Relaxed surfaces of GeSc2Te4 (C2/m)

Miller indices refer to the conventional cell with roughly a = 13.8 Å, b = 4.2 Å, c = 7.2 Å, beta = 100.0°. A slab's termination, or an adsorbate's site, needn't be the most stable one. Unless it was free, the lattice is the bulk crystal's, which may come from another functional.

A (100) slab (4 Ge, 8 Sc and 16 Te atoms), relaxed in r2SCAN+rVV10:
28
Lattice="7.1384 0 0 0 8.2758 0 0 0 28.7703" pbc="T T F"
Ge 7.092 0 7.939
Te 2.383 0 9.173
Te 5.924 2.091 9.201
Te 2.386 4.138 9.239
Te 5.924 6.185 9.201
Sc 1.22 2.104 10.838
Sc 1.22 6.172 10.838
Sc 4.798 0 10.969
Sc 4.613 4.138 11.05
Te 0.011 0 12.632
Te 3.54 2.029 12.642
Te 7.092 4.138 12.638
Te 3.54 6.247 12.642
Ge 5.939 2.068 14.385
Ge 5.939 6.207 14.385
Te 4.729 0 16.139
Te 1.2 2.029 16.128
Te 4.786 4.138 16.132
Te 1.2 6.247 16.128
Sc 0.127 4.138 17.721
Sc 7.08 0 17.801
Sc 3.52 2.104 17.933
Sc 3.52 6.172 17.933
Te 2.354 4.138 19.532
Te 2.357 0 19.597
Te 5.954 2.091 19.569
Te 5.954 6.185 19.569
Ge 4.787 0 20.831

A (001) slab (2 Ge, 4 Sc and 8 Te atoms), relaxed in r2SCAN+rVV10:
14
Lattice="4.1379 0 0 2.069 7.0381 0 0 0 27.1988" pbc="T T F"
Te 4.138 2.765 7.375
Sc 2.069 4.362 8.558
Te 4.138 6.365 9.168
Ge 4.138 1.45 9.796
Te 2.069 3.102 11.052
Sc 4.138 5.172 11.935
Te 2.069 6.936 12.758
Te 4.138 3.751 14.441
Sc 2.069 5.515 15.264
Te 2.069 0.546 16.147
Ge 4.138 2.199 17.402
Te 2.069 4.321 18.031
Sc 4.138 6.325 18.64
Te 4.138 0.884 19.823

A (31-1) slab (4 Ge, 8 Sc and 16 Te atoms), relaxed in r2SCAN+rVV10 with the first 14 atoms held:
28
Lattice="8.251 0 0 4.1007 8.4164 0 0 0 23.8298" pbc="T T F"
Ge 6.176 2.028 10.44
Te 4.123 4.156 10.435
Te 8.222 4.159 10.415
Sc 10.25 6.255 10.4
Te 4.078 8.317 10.445
Sc 6.203 6.218 10.48
Te 8.23 8.314 10.465
Sc 8.174 8.283 13.35
Te 2.054 1.926 13.415
Te 6.154 1.929 13.395
Ge 4.101 4.057 13.39
Te 6.147 6.187 13.365
Te 10.299 6.184 13.385
Sc 4.127 8.247 13.43
Te 1.939 2.306 6.885
Te 6.173 2.146 7.544
Te 6.091 6.222 7.462
Te 10.322 6.247 7.522
Ge 0.221 0.288 7.611
Sc 8.211 4.233 7.637
Sc 4.054 4.181 7.653
Sc 2.065 1.852 16.192
Sc 6.222 1.904 16.176
Ge 10.055 5.797 16.219
Te 4.103 3.939 16.286
Te 4.055 8.255 16.308
Te 8.286 8.279 16.368
Te 8.337 3.779 16.945

A (11-1) slab (8 Ge, 16 Sc and 32 Te atoms), relaxed in r2SCAN+rVV10 with the first 26 atoms held:
56
Lattice="8.251 0 0 4.1008 14.0726 0 0 0 29.014" pbc="T T F"
Te 6.205 4.487 11.849
Te 4.13 11.523 11.849
Te 2.053 4.498 11.866
Te 8.229 11.535 11.866
Sc 4.177 2.578 12.714
Sc 10.353 9.614 12.714
Sc 8.224 2.644 12.772
Sc 6.149 9.681 12.772
Te 2.097 0.724 13.619
Te 6.197 0.735 13.637
Te 4.122 7.771 13.637
Te 8.273 7.76 13.619
Ge 2.075 5.827 14.507
Ge 8.251 12.863 14.507
Te 4.128 3.894 15.395
Te 8.28 3.882 15.377
Te 6.205 10.919 15.377
Te 10.304 10.93 15.395
Sc 6.252 1.973 16.242
Sc 4.177 9.009 16.242
Sc 2.048 2.04 16.3
Sc 8.224 9.076 16.3
Te 4.173 0.119 17.148
Te 2.098 7.155 17.148
Te 8.272 0.13 17.165
Te 6.197 7.167 17.165
Ge 3.964 13.605 7.69
Te 4.129 4.602 7.843
Te 10.399 11.614 7.811
Te 8.26 4.923 8.219
Te 6.19 12.111 8.292
Sc 2.195 3.308 9.28
Sc 6.093 3.342 9.275
Sc 4.143 10.273 9.363
Sc 8.34 10.257 9.4
Te 8.281 1.277 9.921
Te 6.253 8.403 9.987
Te 4.151 1.279 10.101
Te 10.317 8.35 10.061
Ge 8.184 6.24 10.586
Ge 6.227 13.464 10.82
Ge 4.1 5.226 18.193
Ge 10.393 12.45 18.428
Te 2.075 3.339 18.913
Te 4.073 10.287 19.026
Te 8.26 10.34 18.953
Te 6.195 3.34 19.093
Sc 10.237 8.433 19.614
Sc 4.031 1.309 19.734
Sc 8.384 1.276 19.739
Sc 6.184 8.417 19.651
Te 4.136 6.579 20.722
Te 10.318 13.767 20.795
Te 2.096 0.016 21.171
Te 8.179 7.076 21.203
Ge 6.362 5.085 21.324

A (111) slab (4 Ge, 8 Sc and 16 Te atoms), relaxed in r2SCAN+rVV10:
28
Lattice="7.3359 0 0 -0.0001 8.251 0 0 0 28.4252" pbc="T T F"
Te 2.092 6.216 7.312
Te 1.671 2.092 7.477
Ge 6.848 2.078 9.018
Sc 2.405 4.295 9.244
Sc 2.386 8.14 9.215
Te 0.026 0.01 10.809
Te 3.696 2.128 10.796
Te 0.016 4.176 10.82
Te 3.781 6.234 10.944
Sc 1.311 2.08 12.496
Ge 4.827 3.986 12.531
Sc 1.448 6.284 12.56
Te 2.542 0.079 14.228
Te 6.295 2.046 14.197
Te 2.512 4.166 14.217
Te 6.325 6.21 14.208
Sc 0.19 0.045 15.929
Sc 0.053 4.092 15.865
Ge 4.01 6.39 15.894
Te 5.056 4.142 17.481
Te 1.475 2.115 17.616
Te 1.485 6.2 17.605
Te 5.14 8.248 17.629
Sc 6.451 2.236 19.21
Sc 6.432 6.081 19.182
Ge 1.989 0.047 19.407
Te 7.166 0.033 20.948
Te 6.745 4.16 21.113

A (22-1) slab (6 Ge, 12 Sc and 24 Te atoms), relaxed in r2SCAN+rVV10 with the first 16 atoms held:
42
Lattice="7.3359 0 0 3.5008 14.4461 0 0 0 26.0148" pbc="T T F"
Te 9.569 14.186 10.833
Te 4.769 8.837 11.316
Sc 5.959 6.172 11.579
Te 7.217 3.552 11.811
Ge 1.167 0.902 12.041
Te 5.954 12.699 12.271
Sc 7.212 10.079 12.503
Te 8.402 7.414 12.766
Te 3.602 2.065 13.249
Sc 8.293 13.847 13.512
Te 9.551 11.226 13.744
Ge 3.501 8.577 13.974
Te 4.787 5.927 14.204
Sc 6.045 3.307 14.436
Te 7.235 0.643 14.699
Te 5.936 9.739 15.182
Te 3.787 7.776 7.314
Te 5.742 2.648 7.846
Te 5.065 11.837 8.004
Sc 4.999 5.285 8.096
Ge 3.708 14.27 8.416
Sc 5.907 9.17 8.792
Te 7.288 6.61 8.917
Te 2.362 1.117 9.41
Sc 7.016 12.91 9.709
Ge 2.521 7.646 9.77
Te 8.359 10.347 9.817
Sc 4.896 2.401 10.531
Te 3.543 5.03 10.456
Sc 7.108 7.078 15.484
Te 1.125 4.449 15.559
Ge 2.146 1.834 16.245
Te 7.146 13.578 16.198
Sc 8.488 11.016 16.306
Te 2.306 8.363 16.605
Te 4.716 2.869 17.098
Sc 6.096 0.309 17.222
Ge 4.461 9.655 17.599
Sc 7.005 4.194 17.919
Te 3.103 12.088 18.011
Te 6.262 6.831 18.169
Te 0.881 1.703 18.701

A (51-2) slab (5 Ge, 10 Sc and 20 Te atoms), relaxed in r2SCAN+rVV10:
35
Lattice="9.3622 0 0 -2.6995 10.5905 0 0 0 24.7204" pbc="T T F"
Te -2.396 9.71 7.324
Te 2.767 7.943 7.947
Sc 0.024 8.509 8.162
Te -0.878 5.929 8.3
Ge 6.078 7.26 8.3
Te 4.595 4.41 8.999
Sc 1.924 5.376 9.01
Te 1.099 2.644 9.407
Ge 0.051 0.073 9.908
Te 6.496 0.874 10.072
Sc 3.781 1.892 10.087
Te 0.08 9.773 10.649
Sc 2.844 8.845 10.723
Te 5.611 7.94 11.017
Te 1.917 6.176 11.685
Sc 4.677 5.231 11.805
Te 7.457 4.296 11.953
Ge 0.914 3.467 12.36
Te 3.734 2.638 12.768
Sc 6.514 1.702 12.916
Te -0.088 0.757 13.035
Te 2.881 9.583 13.703
Sc 5.648 8.679 13.997
Te -0.951 7.751 14.071
Sc 7.41 5.041 14.634
Te 4.695 6.059 14.649
Ge 1.778 6.86 14.812
Te 0.73 4.289 15.313
Sc -0.096 1.557 15.71
Te 6.596 2.523 15.721
Te 2.707 1.004 16.421
Ge 2.413 10.264 16.42
Sc -0.894 9.015 16.558
Te 5.724 9.581 16.773
Te 1.525 7.813 17.396

A (112) slab (5 Ge, 10 Sc and 20 Te atoms), relaxed in r2SCAN+rVV10:
35
Lattice="7.3359 0 0 -1.1672 10.8666 0 0 0 28.3511" pbc="T T F"
Te -0.684 8.668 7.407
Te 6.447 4.741 8.642
Sc 1.302 0.059 8.863
Ge 4.442 9.04 8.96
Te 2.526 2.556 9.15
Sc -0.053 7.061 9.787
Te 6.19 0.671 10.009
Sc 0.216 3.393 10.777
Te 1.406 9.53 10.856
Te 4.966 7.664 11.299
Ge 3.541 1.34 11.386
Te 1.416 5.731 11.902
Sc -1.074 10.092 12.363
Te 5.104 3.749 12.556
Te 1.332 1.838 13.143
Sc 6.413 6.214 13.58
Te 3.949 10.717 13.881
Ge 2.668 4.263 14.176
Te 0.22 8.676 14.47
Sc 6.259 2.313 14.771
Te 4.004 6.689 15.209
Te 0.232 4.778 15.795
Sc 5.242 9.302 15.988
Te 3.92 2.796 16.449
Ge 1.795 7.187 16.965
Te 0.37 0.863 17.052
Te 2.763 9.863 17.495
Sc 5.12 5.134 17.574
Te 6.482 7.856 18.342
Sc 5.388 1.466 18.564
Te 2.81 5.971 19.201
Ge -0.273 10.354 19.391
Sc 4.033 8.468 19.488
Te 6.225 3.786 19.709
Te 4.853 10.726 20.944

A (110) slab (4 Ge, 8 Sc and 16 Te atoms), relaxed in r2SCAN+rVV10:
28
Lattice="7.1384 0 0 -1.1992 7.2372 0 0 0 29.7571" pbc="T T F"
Te 6.141 1.286 7.366
Te 3.55 4.321 8.186
Sc 1.303 2.672 8.358
Ge 5.652 6.331 8.818
Te 2.455 0.428 9.469
Sc 4.757 2.242 9.775
Te -0.008 3.77 10.525
Te 4.781 7.123 11.369
Sc 1.267 1.479 11.924
Te 3.608 3.168 12.337
Ge 5.881 4.864 12.912
Te 1.188 6.538 13.427
Sc 4.694 1.006 13.891
Te -0.015 2.57 14.369
Te 4.755 5.989 15.388
Sc 1.245 0.316 15.866
Te 3.552 2.022 16.331
Ge 5.997 3.696 16.845
Te 1.132 5.392 17.42
Sc 3.473 7.081 17.833
Te -0.041 1.437 18.388
Te 4.748 4.79 19.232
Sc -0.017 6.318 19.982
Te 3.484 0.895 20.288
Ge 6.226 2.229 20.939
Sc 3.437 5.888 21.4
Te 1.19 4.239 21.572
Te 6.937 0.036 22.391

A (201) slab (3 Ge, 6 Sc and 12 Te atoms), relaxed in r2SCAN+rVV10:
21
Lattice="4.1379 0 0 2.069 10.8449 0 0 0 27.4133" pbc="T T F"
Te 4.138 0.455 7.442
Te 2.069 7.362 8.192
Sc 4.138 9.521 8.239
Ge 4.138 5.718 9.276
Te 2.069 3.416 9.671
Sc 4.138 1.357 10.188
Te 4.138 10.254 10.907
Te 4.138 6.153 12.035
Sc 2.069 4.155 12.436
Te 4.138 2.125 13.07
Ge 2.069 0.131 13.707
Te 2.069 8.982 14.344
Sc 4.138 6.952 14.978
Te 2.069 4.954 15.378
Te 2.069 0.853 16.506
Sc 2.069 9.75 17.226
Te 4.138 7.691 17.742
Ge 2.069 5.389 18.138
Sc 2.069 1.586 19.175
Te 4.138 3.744 19.222
Te 2.069 10.652 19.972

A (31-2) slab (5 Ge, 10 Sc and 20 Te atoms), relaxed in r2SCAN+rVV10:
35
Lattice="9.3622 0 0 3.0049 8.8899 0 0 0 26.5456" pbc="T T F"
Te 10.465 5.354 7.31
Te 4.063 8.762 7.936
Sc 1.326 2.7 8.09
Ge 3.695 5.558 8.408
Te 4.016 2.744 8.706
Te 6.798 5.942 8.969
Sc 6.727 8.665 9.21
Te 9.553 8.833 9.877
Sc 9.404 5.963 10.001
Te 9.453 2.975 10.547
Ge 0.108 0.035 10.577
Te 2.896 5.977 11.034
Sc 2.943 3.019 11.471
Te 2.787 0.135 11.831
Te 5.656 3.065 12.412
Sc 5.63 0.168 12.631
Te 8.566 6.135 12.895
Ge 8.448 3.198 13.273
Te 8.329 0.261 13.651
Sc 11.266 6.228 13.915
Te 1.877 3.331 14.134
Te 4.746 6.262 14.715
Sc 4.59 3.377 15.075
Te 4.638 0.419 15.511
Te 7.443 3.422 15.998
Ge 7.426 6.362 15.968
Sc 7.492 0.434 16.545
Te 10.348 6.453 16.668
Sc 3.811 6.621 17.336
Te 0.735 0.454 17.576
Te 3.518 3.652 17.84
Ge 3.839 0.838 18.137
Sc 6.208 3.697 18.455
Te 6.475 6.524 18.61
Te 6.431 1.042 19.236
